Relaxed structures: F-43m CdSe(110) on P3221 SiO2(10-11)

4 cells of CdSe(110) on 3 of SiO2(10-11), with [1-1-2] along [2-1-1-3]; the film is strained by −2.3% and −3.1% in the plane and +2.8% along its normal. The learned potential PET-MAD placed the film on the substrate, for up to three pairs of terminations. DFT then relaxed up to 6 Å on each side of the interface, with the rest of the substrate held and the rest of the film rigid, and the same atoms of each slab alone.

The interface (44 Cd, 108 O, 44 Se and 54 Si atoms), relaxed in r2SCAN+rVV10:
250
Lattice="2.437 6.8404 0 -12.185 6.8404 0 0 0 56" pbc="T T F"
O -8.968 6.982 6.594
O -4.094 6.982 6.594
O 0.78 6.982 6.594
O -6.568 5.485 6.741
O -1.694 5.485 6.741
O -9.005 12.325 6.741
Si -7.606 6.693 7.205
Si -2.732 6.693 7.205
Si 2.142 6.693 7.205
O -3.172 3.316 7.326
O -10.483 10.157 7.326
O -5.609 10.157 7.326
Si -6.869 4.304 7.784
Si -1.995 4.304 7.784
Si -9.306 11.144 7.784
O -11.675 7.887 7.939
O -6.801 7.887 7.939
O -1.927 7.887 7.939
Si -4.204 2.579 8.332
Si 0.67 2.579 8.332
O -5.615 3.442 8.349
O -0.741 3.442 8.349
Si -6.641 9.419 8.332
O -8.052 10.282 8.349
O -7.765 5.482 8.783
O -2.891 5.482 8.783
O -10.202 12.323 8.783
O -3.419 2.608 9.781
O -10.73 9.449 9.781
O -5.856 9.449 9.781
Si -8.576 5.924 10.173
Si -3.702 5.924 10.173
Si 1.172 5.924 10.173
O -8.772 7.538 10.152
O -3.898 7.538 10.152
O 0.976 7.538 10.152
O -5.158 5.261 10.374
O -0.284 5.261 10.374
O -7.595 12.101 10.374
Si -2.355 1.904 10.791
Si -9.666 8.745 10.791
Si -4.792 8.745 10.791
O -7.618 5.372 11.349
O -2.744 5.372 11.349
O -10.055 12.213 11.349
O -1.33 3.045 11.37
O -8.641 9.886 11.37
O -3.767 9.886 11.37
Si -6.179 4.657 11.497
Si -1.305 4.657 11.497
Si -8.616 11.497 11.497
O -10.51 8.105 12.007
O -5.636 8.105 12.007
O -0.762 8.105 12.007
O -5.636 5.041 12.965
O -0.762 5.041 12.965
O -8.073 11.881 12.965
Si -11.053 8.488 13.475
Si -6.179 8.488 13.475
Si -1.305 8.488 13.475
O -3.767 3.26 13.602
O 1.107 3.26 13.602
O -6.204 10.1 13.602
O -0.345 1.033 13.67
O -7.656 7.874 13.67
O -2.782 7.874 13.67
Si -4.701 4.455 14.147
Si 0.173 4.455 14.147
Si -7.138 11.295 14.147
O -10.093 7.877 14.623
O -5.219 7.877 14.623
O -0.345 7.877 14.623
O -8.641 5.65 14.692
O -3.767 5.65 14.692
O 1.107 5.65 14.692
Si -8.616 7.262 14.818
Si -3.742 7.262 14.818
Si 1.132 7.262 14.818
O -5.636 3.869 15.328
O -0.762 3.869 15.328
O -8.073 10.709 15.328
O -0.762 0.805 16.287
O -8.073 7.645 16.287
O -3.199 7.645 16.287
Si -6.179 4.253 16.797
Si -1.305 4.253 16.797
Si -8.616 11.093 16.797
O -6.204 5.864 16.923
O -1.33 5.864 16.923
O -8.641 12.705 16.923
O -2.782 3.638 16.992
O -10.093 10.478 16.992
O -5.219 10.478 16.992
Si -12.012 7.059 17.468
Si -7.138 7.059 17.468
Si -2.264 7.059 17.468
O -5.219 3.641 17.945
O -0.345 3.641 17.945
O -7.656 10.481 17.945
O -11.078 8.255 18.013
O -6.204 8.255 18.013
O -1.33 8.255 18.013
Si -3.742 3.026 18.14
Si -11.053 9.866 18.14
Si -6.179 9.866 18.14
O -8.073 6.474 18.65
O -3.199 6.474 18.65
O 1.675 6.474 18.65
O -3.199 3.41 19.608
O -10.51 10.25 19.608
O -5.636 10.25 19.608
Si -8.622 6.804 20.126
Si 1.163 6.901 20.116
Si -3.704 6.823 20.154
O -1.284 1.673 20.27
O -10.099 6.181 20.25
O -0.335 6.357 20.311
O -8.7 8.404 20.345
O -3.803 8.431 20.256
O -5.158 6.195 20.446
Si -2.198 2.904 20.779
Si -4.722 9.636 20.8
Si -9.607 9.657 20.786
O -7.647 6.168 21.244
O 2.102 6.224 21.24
O -6.17 3.952 21.308
O -1.223 4.088 21.269
O -2.705 6.268 21.305
O -8.613 10.813 21.282
Si -8.611 12.42 21.41
Si -6.182 5.55 21.52
Si -1.206 5.688 21.491
O -10.681 9.288 21.936
O -3.081 2.463 22.067
O -5.603 9.119 22.073
O -10.516 5.931 22.864
O -0.579 6.021 22.937
O -5.801 5.79 23.061
Si -10.63 9.64 23.505
Si -3.267 2.717 23.646
Si -5.72 9.52 23.645
O -6.253 11.018 23.769
O 1.191 4.325 23.863
O -9.084 9.37 23.931
O -3.926 4.137 23.982
Si -9.596 5.494 24.118
O -8.47 6.678 24.145
O 0.601 1.713 24.217
O -3.72 6.69 24.211
O -1.8 8.393 24.19
Si -4.791 5.478 24.282
Si 0.212 5.565 24.288
O -1.87 2.557 24.45
O -6.694 8.496 24.434
O -4.256 9.318 24.365
Si -8.265 8.173 24.646
O 1.131 6.836 24.839
Si -3.264 8.098 24.752
Si -0.776 1.508 25.015
O -8.031 12.249 25.431
O -0.762 5.172 25.483
O -5.473 5.424 25.735
Se -8.935 8.206 26.78
Cd -8.229 10.692 26.76
Se -2.806 7.943 27.015
Se -0.067 2.206 27.126
Cd -5.353 3.728 27.127
Cd -7.123 6.353 27.053
Cd -0.614 6.29 27.181
Se -5.516 10.747 27.273
Cd -11.631 7.052 28.94
Cd -1.808 2.858 29.005
Se -3.9 4.384 29.183
Cd -4.016 7.035 29.309
Se -9.022 11.272 29.253
Se 0.309 7.094 29.386
Se -6.515 7.564 29.394
Cd -6.594 10.228 29.573
Cd -5.165 3.469 31.318
Se -0.648 3.822 31.313
Se -10.373 7.603 31.307
Cd -10.228 10.229 31.387
Cd -7.894 6.775 31.467
Se -2.894 7.693 31.551
Se -5.24 11.019 31.615
Cd -0.639 6.389 31.717
Cd -1.709 3.329 33.662
Se -4.202 4.132 33.662
Cd -11.457 6.749 33.662
Cd -4.146 6.749 33.662
Se -6.638 7.552 33.662
Se 0.673 7.552 33.662
Cd -6.583 10.169 33.662
Se -9.075 10.972 33.662
Cd -5.365 3.329 35.883
Se -0.546 4.132 35.883
Cd -7.802 6.749 35.883
Cd -0.491 6.749 35.883
Se -10.294 7.552 35.883
Se -2.983 7.552 35.883
Cd -10.239 10.169 35.883
Se -5.42 10.972 35.883
Cd -1.709 3.329 38.104
Se -4.202 4.132 38.104
Cd -11.457 6.749 38.104
Cd -4.146 6.749 38.104
Se -6.638 7.552 38.104
Se 0.673 7.552 38.104
Cd -6.583 10.169 38.104
Se -9.075 10.972 38.104
Cd -5.365 3.329 40.325
Se -0.546 4.132 40.325
Cd -7.802 6.749 40.325
Cd -0.491 6.749 40.325
Se -10.294 7.552 40.325
Se -2.983 7.552 40.325
Cd -10.239 10.169 40.325
Se -5.42 10.972 40.325
Cd -1.709 3.329 42.546
Se -4.202 4.132 42.546
Cd -11.457 6.749 42.546
Cd -4.146 6.749 42.546
Se -6.638 7.552 42.546
Se 0.673 7.552 42.546
Cd -6.583 10.169 42.546
Se -9.075 10.972 42.546
Cd -5.415 3.307 44.707
Cd -7.851 6.727 44.707
Cd -0.54 6.727 44.707
Cd -10.289 10.147 44.707
Se -0.597 4.107 44.808
Se -10.345 7.527 44.808
Se -3.034 7.527 44.808
Se -5.471 10.947 44.808
Se -4.209 4.133 46.901
Se -6.646 7.553 46.901
Se 0.665 7.553 46.901
Se -9.083 10.973 46.901
Cd -1.712 3.331 47.118
Cd -11.46 6.751 47.118
Cd -4.149 6.751 47.118
Cd -6.586 10.171 47.118
Cd -8.204 6.492 48.65
Cd -0.892 6.492 48.65
Cd -10.64 9.912 48.65
Cd -3.329 9.912 48.65
Se -0.702 4.047 49.415
Se -10.45 7.467 49.415
Se -3.139 7.467 49.415
Se -5.576 10.888 49.415

The strained slab of F-43m CdSe(110) alone (44 Cd and 44 Se atoms), relaxed in r2SCAN+rVV10:
88
Lattice="2.437 6.8404 0 -12.185 6.8404 0 0 0 35.84" pbc="T T F"
Se -0.693 4.037 6.609
Se -10.441 7.457 6.608
Se -3.131 7.458 6.609
Se -5.568 10.878 6.607
Cd -8.195 6.482 7.373
Cd -0.885 6.481 7.375
Cd -10.632 9.901 7.374
Cd -3.321 9.902 7.373
Cd -1.708 3.332 8.908
Cd -11.456 6.752 8.908
Cd -4.146 6.753 8.907
Cd -6.581 10.172 8.907
Se -4.207 4.134 9.123
Se -6.643 7.553 9.123
Se 0.668 7.553 9.124
Se -9.08 10.974 9.123
Se -0.594 4.105 11.218
Se -10.342 7.526 11.218
Se -3.032 7.526 11.217
Se -5.469 10.946 11.218
Cd -5.41 3.304 11.315
Cd -7.846 6.725 11.315
Cd -0.535 6.724 11.315
Cd -10.283 10.145 11.315
Cd -1.714 3.332 13.48
Se -4.206 4.135 13.48
Cd -11.462 6.752 13.48
Cd -4.151 6.752 13.48
Se -6.643 7.555 13.48
Se 0.668 7.556 13.48
Cd -6.588 10.172 13.48
Se -9.08 10.976 13.48
Cd -5.369 3.332 15.701
Se -0.551 4.135 15.701
Cd -7.806 6.752 15.701
Cd -0.495 6.752 15.701
Se -10.299 7.556 15.701
Se -2.988 7.555 15.701
Cd -10.243 10.172 15.701
Se -5.425 10.976 15.701
Cd -1.714 3.332 17.922
Se -4.206 4.135 17.922
Cd -11.462 6.752 17.922
Cd -4.151 6.752 17.922
Se -6.643 7.555 17.922
Se 0.668 7.556 17.922
Cd -6.588 10.172 17.922
Se -9.08 10.976 17.922
Cd -5.369 3.332 20.143
Se -0.551 4.135 20.143
Cd -7.806 6.752 20.143
Cd -0.495 6.752 20.143
Se -10.299 7.556 20.143
Se -2.988 7.555 20.143
Cd -10.243 10.172 20.143
Se -5.425 10.976 20.143
Cd -1.714 3.332 22.364
Se -4.206 4.135 22.364
Cd -11.462 6.752 22.364
Cd -4.151 6.752 22.364
Se -6.643 7.555 22.364
Se 0.668 7.556 22.364
Cd -6.588 10.172 22.364
Se -9.08 10.976 22.364
Cd -5.419 3.31 24.525
Cd -7.856 6.73 24.525
Cd -0.545 6.73 24.525
Cd -10.293 10.151 24.525
Se -0.602 4.11 24.626
Se -10.35 7.531 24.626
Se -3.039 7.531 24.626
Se -5.476 10.951 24.626
Se -4.214 4.136 26.719
Se -6.651 7.556 26.719
Se 0.66 7.556 26.719
Se -9.088 10.977 26.719
Cd -1.716 3.334 26.936
Cd -11.465 6.755 26.936
Cd -4.154 6.755 26.936
Cd -6.59 10.175 26.936
Cd -8.208 6.495 28.468
Cd -0.897 6.495 28.468
Cd -10.645 9.916 28.468
Cd -3.334 9.916 28.468
Se -0.706 4.051 29.233
Se -10.454 7.471 29.233
Se -3.143 7.471 29.233
Se -5.58 10.891 29.233

The interface (44 Cd, 108 O, 44 Se and 54 Si atoms), relaxed in r2SCAN+rVV10:
250
Lattice="2.437 6.8404 0 -12.185 6.8404 0 0 0 57.6" pbc="T T F"
O -0.618 2.595 6.602
O -7.929 9.435 6.602
O -3.055 9.435 6.602
Si -1.241 3.105 7.895
Si -8.552 9.945 7.895
Si -3.678 9.945 7.895
O -6.097 4.836 8.094
O -1.223 4.836 8.094
O -8.534 11.677 8.094
O -2.802 2.795 8.282
O -10.113 9.635 8.282
O -5.239 9.635 8.282
Si -6.719 5.871 9.057
Si -1.845 5.871 9.057
Si -9.156 12.712 9.057
O -11.034 7.322 9.153
O -6.16 7.322 9.153
O -1.286 7.322 9.153
Si -3.779 2.146 9.344
O -0.416 2.668 9.291
Si -11.091 8.986 9.344
Si -6.216 8.986 9.344
O -7.727 9.509 9.291
O -2.853 9.509 9.291
O -8.015 5.514 9.899
O -3.141 5.514 9.899
O 1.733 5.514 9.899
O -3.243 2.411 10.851
O -10.554 9.251 10.851
O -5.68 9.251 10.851
Si -8.625 5.906 11.373
Si -3.751 5.906 11.373
Si 1.123 5.906 11.373
O -5.261 5.304 11.469
O -0.387 5.304 11.469
O -8.641 7.499 11.477
O -3.767 7.499 11.477
O 1.107 7.499 11.477
O -7.698 12.145 11.469
Si -2.279 1.862 12.003
Si -9.59 8.702 12.003
Si -4.716 8.702 12.003
O -1.33 3.045 12.548
O -7.673 5.252 12.489
O -2.799 5.252 12.489
O -8.641 9.886 12.548
O -3.767 9.886 12.548
O -10.11 12.092 12.489
Si -6.179 4.657 12.675
Si -1.305 4.657 12.675
Si -8.616 11.497 12.675
O -10.51 8.105 13.185
O -5.636 8.105 13.185
O -0.762 8.105 13.185
O -5.636 5.041 14.143
O -0.762 5.041 14.143
O -8.073 11.881 14.143
Si -11.053 8.488 14.653
Si -6.179 8.488 14.653
Si -1.305 8.488 14.653
O -0.345 1.033 14.848
O -3.767 3.26 14.78
O 1.107 3.26 14.78
O -7.656 7.874 14.848
O -2.782 7.874 14.848
O -6.204 10.1 14.78
Si -4.701 4.455 15.325
Si 0.173 4.455 15.325
Si -7.138 11.295 15.325
O -10.093 7.877 15.801
O -5.219 7.877 15.801
O -0.345 7.877 15.801
O -8.641 5.65 15.87
O -3.767 5.65 15.87
O 1.107 5.65 15.87
Si -8.616 7.262 15.996
Si -3.742 7.262 15.996
Si 1.132 7.262 15.996
O -5.636 3.869 16.506
O -0.762 3.869 16.506
O -8.073 10.709 16.506
O -0.762 0.805 17.464
O -8.073 7.645 17.464
O -3.199 7.645 17.464
Si -6.179 4.253 17.974
Si -1.305 4.253 17.974
Si -8.616 11.093 17.974
O -6.204 5.864 18.101
O -1.33 5.864 18.101
O -8.641 12.705 18.101
O -2.782 3.638 18.169
O -10.093 10.478 18.169
O -5.219 10.478 18.169
Si -12.012 7.059 18.646
Si -7.138 7.059 18.646
Si -2.264 7.059 18.646
O -5.219 3.641 19.123
O -0.345 3.641 19.123
O -7.656 10.481 19.123
O -11.078 8.255 19.191
O -6.204 8.255 19.191
O -1.33 8.255 19.191
Si -3.742 3.026 19.318
Si -11.053 9.866 19.318
Si -6.179 9.866 19.318
O -8.073 6.474 19.828
O -3.199 6.474 19.828
O 1.675 6.474 19.828
O -3.199 3.41 20.786
O -10.51 10.25 20.786
O -5.636 10.25 20.786
Si -3.756 6.919 21.248
O -5.216 6.302 21.337
Si -8.64 6.83 21.324
Si 1.2 6.888 21.319
O -1.219 1.668 21.378
O -3.65 8.509 21.375
O -0.354 6.407 21.534
O -8.818 8.418 21.501
O -10.037 6.099 21.642
Si -2.177 2.849 21.901
Si -4.626 9.699 21.913
Si -9.716 9.64 22.065
O -6.127 4.083 22.352
O -1.258 4.096 22.362
O -7.567 6.334 22.43
Si -6.127 5.676 22.532
O 2.128 6.245 22.47
O -2.868 6.25 22.599
O -8.717 10.789 22.567
Si -1.192 5.658 22.679
Si -8.617 12.379 22.788
O -3.123 2.31 23.069
O -5.497 9.023 23.078
O -10.723 9.195 23.254
O -5.3 6.062 23.873
Si -3.737 5.969 24.214
O -0.765 6.01 24.155
O -8.128 12.618 24.308
O -5.912 11.205 24.403
Si -3.615 2.895 24.497
O -3.252 4.492 24.512
Si -6.037 9.592 24.499
O -2.774 9.575 24.629
O -7.541 9.165 24.783
Si -11.059 9.59 24.822
O 1.127 4.375 24.915
Si -9.242 5.457 25.242
O -3.265 7.098 25.193
O -0.324 2.257 25.287
O -8.436 6.835 25.287
Si 0.186 5.583 25.465
O -2.906 2.051 25.613
O -5.079 8.96 25.64
O 1.121 6.831 25.786
Si -3.474 8.641 25.774
O -9.915 8.987 25.774
Si -8.424 8.347 25.892
Si -1.478 1.553 26.244
Se -1.139 5.012 27.159
O -3 8.859 27.243
Se -7.043 11.44 27.345
O -7.828 8.345 27.361
O -1.577 1.865 27.779
Cd -5.683 9.112 28.026
Se -5.024 6.621 28.407
Cd -2.41 7.082 28.369
Se -11.205 7.42 28.543
Cd 0.107 3.02 28.565
Cd -8.69 6.776 28.672
Cd 1.637 6.859 30.244
Se -6.495 3.757 30.437
Se -0.988 7.381 30.559
Se 1.117 4.235 30.681
Cd -5.632 6.264 30.873
Cd -4.131 2.974 30.973
Se -8.023 7.486 31.062
Cd -8.863 9.896 31.095
Se -0.051 0.596 32.814
Se -2.504 3.975 32.782
Cd -2.142 6.58 32.792
Cd 0.025 3.2 32.886
Cd -9.754 6.695 32.877
Cd -4.831 9.996 32.865
Se -7.294 10.921 32.916
Se -4.64 7.366 32.994
Cd -3.571 3.191 35.089
Se -6.063 3.994 35.088
Se 1.248 3.994 35.088
Cd -6.008 6.611 35.089
Cd 1.303 6.611 35.089
Se -8.5 7.414 35.088
Se -1.189 7.414 35.088
Cd -8.445 10.031 35.089
Se 0.03 0.574 37.309
Cd 0.085 3.191 37.309
Se -2.407 3.994 37.309
Cd -9.663 6.611 37.309
Cd -2.352 6.611 37.309
Se -4.844 7.414 37.309
Cd -4.789 10.031 37.309
Se -7.281 10.835 37.309
Cd -3.571 3.191 39.531
Se -6.063 3.994 39.53
Se 1.248 3.994 39.53
Cd -6.008 6.611 39.531
Cd 1.303 6.611 39.531
Se -8.5 7.414 39.53
Se -1.189 7.414 39.53
Cd -8.445 10.031 39.531
Se 0.03 0.574 41.751
Cd 0.085 3.191 41.752
Se -2.407 3.994 41.751
Cd -9.663 6.611 41.752
Cd -2.352 6.611 41.752
Se -4.844 7.414 41.751
Cd -4.789 10.031 41.752
Se -7.281 10.835 41.751
Cd -3.571 3.191 43.973
Se -6.063 3.994 43.972
Se 1.248 3.994 43.972
Cd -6.008 6.611 43.973
Cd 1.303 6.611 43.973
Se -8.5 7.414 43.972
Se -1.189 7.414 43.972
Cd -8.445 10.031 43.973
Cd 0.035 3.169 46.133
Cd -9.713 6.59 46.133
Cd -2.402 6.59 46.133
Cd -4.839 10.01 46.133
Se -0.021 0.549 46.235
Se -2.458 3.969 46.235
Se -4.895 7.39 46.235
Se -7.332 10.81 46.235
Se -6.071 3.995 48.328
Se 1.241 3.995 48.328
Se -8.508 7.416 48.328
Se -1.196 7.416 48.328
Cd -3.573 3.193 48.544
Cd -6.01 6.614 48.544
Cd 1.301 6.614 48.544
Cd -8.447 10.034 48.544
Cd -0.317 2.934 50.076
Cd -10.065 6.354 50.076
Cd -2.754 6.354 50.076
Cd -5.191 9.775 50.076
Se -0.126 0.489 50.841
Se -2.563 3.91 50.841
Se -5 7.33 50.841
Se -7.437 10.75 50.841

The slab of P3221 SiO2(10-11) alone (108 O and 54 Si atoms), relaxed in r2SCAN+rVV10:
162
Lattice="2.437 6.8404 0 -12.185 6.8404 0 0 0 34.56" pbc="T T F"
O -0.618 2.595 6.835
O -7.929 9.435 6.835
O -3.055 9.435 6.835
Si -1.241 3.105 8.128
Si -8.552 9.945 8.128
Si -3.678 9.945 8.128
O -6.097 4.836 8.327
O -1.223 4.836 8.327
O -8.534 11.677 8.327
O -2.802 2.795 8.515
O -10.113 9.635 8.515
O -5.239 9.635 8.515
Si -6.719 5.871 9.29
Si -1.845 5.871 9.29
Si -9.156 12.712 9.29
O -11.034 7.322 9.386
O -6.16 7.322 9.386
O -1.286 7.322 9.386
O -0.416 2.668 9.524
O -7.727 9.509 9.524
O -2.853 9.509 9.524
Si -3.779 2.146 9.577
Si -11.091 8.986 9.577
Si -6.216 8.986 9.577
O -8.015 5.514 10.133
O -3.141 5.514 10.133
O 1.733 5.514 10.133
O -3.243 2.411 11.084
O -10.554 9.251 11.084
O -5.68 9.251 11.084
Si -8.625 5.906 11.607
Si -3.751 5.906 11.607
Si 1.123 5.906 11.607
O -5.261 5.304 11.702
O -0.387 5.304 11.702
O -8.641 7.499 11.71
O -3.767 7.499 11.71
O 1.107 7.499 11.71
O -7.698 12.145 11.702
Si -2.279 1.862 12.236
Si -9.59 8.702 12.236
Si -4.716 8.702 12.236
O -7.673 5.252 12.722
O -2.799 5.252 12.722
O -10.11 12.092 12.722
O -1.33 3.045 12.781
O -8.641 9.886 12.781
O -3.767 9.886 12.781
Si -6.179 4.657 12.908
Si -1.305 4.657 12.908
Si -8.616 11.497 12.908
O -10.51 8.105 13.418
O -5.636 8.105 13.418
O -0.762 8.105 13.418
O -5.636 5.041 14.376
O -0.762 5.041 14.376
O -8.073 11.881 14.376
Si -11.053 8.488 14.886
Si -6.179 8.488 14.886
Si -1.305 8.488 14.886
O -3.767 3.26 15.013
O 1.107 3.26 15.013
O -6.204 10.1 15.013
O -0.345 1.033 15.081
O -7.656 7.874 15.081
O -2.782 7.874 15.081
Si -4.701 4.455 15.558
Si 0.173 4.455 15.558
Si -7.138 11.295 15.558
O -10.093 7.877 16.034
O -5.219 7.877 16.034
O -0.345 7.877 16.034
O -8.641 5.65 16.103
O -3.767 5.65 16.103
O 1.107 5.65 16.103
Si -8.616 7.262 16.229
Si -3.742 7.262 16.229
Si 1.132 7.262 16.229
O -5.636 3.869 16.739
O -0.762 3.869 16.739
O -8.073 10.709 16.739
O -0.762 0.805 17.697
O -8.073 7.645 17.697
O -3.199 7.645 17.697
Si -6.179 4.253 18.207
Si -1.305 4.253 18.207
Si -8.616 11.093 18.207
O -6.204 5.864 18.334
O -1.33 5.864 18.334
O -8.641 12.705 18.334
O -2.782 3.638 18.402
O -10.093 10.478 18.402
O -5.219 10.478 18.402
Si -12.012 7.059 18.879
Si -7.138 7.059 18.879
Si -2.264 7.059 18.879
O -5.219 3.641 19.356
O -0.345 3.641 19.356
O -11.078 8.255 19.424
O -6.204 8.255 19.424
O -1.33 8.255 19.424
O -7.656 10.481 19.356
Si -3.742 3.026 19.551
Si -11.053 9.866 19.551
Si -6.179 9.866 19.551
O -8.073 6.474 20.061
O -3.199 6.474 20.061
O 1.675 6.474 20.061
O -3.199 3.41 21.019
O -10.51 10.25 21.019
O -5.636 10.25 21.019
Si -8.682 6.891 21.489
Si -3.809 6.889 21.489
Si 1.064 6.888 21.489
O -1.355 1.64 21.597
O -10.202 6.347 21.646
O -5.327 6.338 21.642
O -0.454 6.337 21.64
O -8.661 8.485 21.595
O -3.793 8.482 21.598
Si -2.275 2.825 22.226
Si -9.583 9.668 22.224
Si -4.713 9.666 22.228
O -6.166 4.054 22.649
O -1.29 4.052 22.646
O -8.598 10.896 22.643
O 1.945 6.149 22.693
O -7.801 6.153 22.691
O -2.926 6.151 22.692
Si -6.25 5.639 22.758
Si -1.375 5.636 22.756
Si -8.686 12.481 22.759
O -3.158 2.343 23.435
O -10.463 9.183 23.434
O -5.595 9.183 23.438
O -0.427 1.675 24.239
O -10.489 6.044 24.231
O -5.612 6.045 24.228
O -0.734 6.041 24.225
O -7.741 8.514 24.249
O -2.869 8.521 24.245
Si -3.969 2.466 24.934
Si -11.277 9.302 24.931
Si -6.407 9.305 24.938
O -3.818 4.163 24.986
O 1.059 4.158 24.985
Si -9.169 5.622 24.999
Si -4.29 5.625 24.992
Si 0.59 5.621 24.985
O -6.263 11 24.987
Si -1.194 1.504 25.676
Si -8.507 8.344 25.686
Si -3.632 8.35 25.683
O -2.739 1.816 25.808
O -10.054 8.649 25.811
O -5.176 8.665 25.818
O -8.463 6.664 25.927
O -3.591 6.67 25.922
O 1.288 6.665 25.917
O -0.131 2.426 26.424
O -7.445 9.267 26.435
O -2.564 9.267 26.431
